Relaxed structures: Au2Al with In on 3 of 8 Al sites

The cell and atoms relaxed within their starting symmetry. The learned potential PET-MAD chose the sites of any additives.

The crystal (Al5Au16In3), relaxed in r2SCAN:
{"group": "Cm", "cell": {"a": 13.903, "b": 6.785, "c": 11.289, "beta": 127.83}, "sites": [["Al", "2a", 0.0526, 0.5, 0.7261], ["Al", "2a", 0.3163, 0, 0.7601], ["Al", "2a", 0.3378, 0.5, 0.7763], ["Al", "4b", 0.1999, 0.2371, 0.2772], ["Au", "2a", 0.1261, 0, 0.3977], ["Au", "2a", 0.1308, 0.5, 0.3798], ["Au", "2a", 0.2129, 0.5, 0.1189], ["Au", "2a", 0.214, 0, 0.1036], ["Au", "2a", 0.405, 0, 0.4307], ["Au", "2a", 0.4073, 0.5, 0.4282], ["Au", "2a", 0.4681, 0, 0.0576], ["Au", "2a", 0.4942, 0.5, 0.0779], ["Au", "4b", 0.0201, 0.2668, 0.8886], ["Au", "4b", 0.1383, 0.2737, 0.605], ["Au", "4b", 0.2614, 0.2798, 0.9173], ["Au", "4b", 0.3402, 0.2495, 0.5819], ["In", "2a", 0.0693, 0, 0.7389], ["In", "4b", 0.423, 0.2477, 0.2322]]}
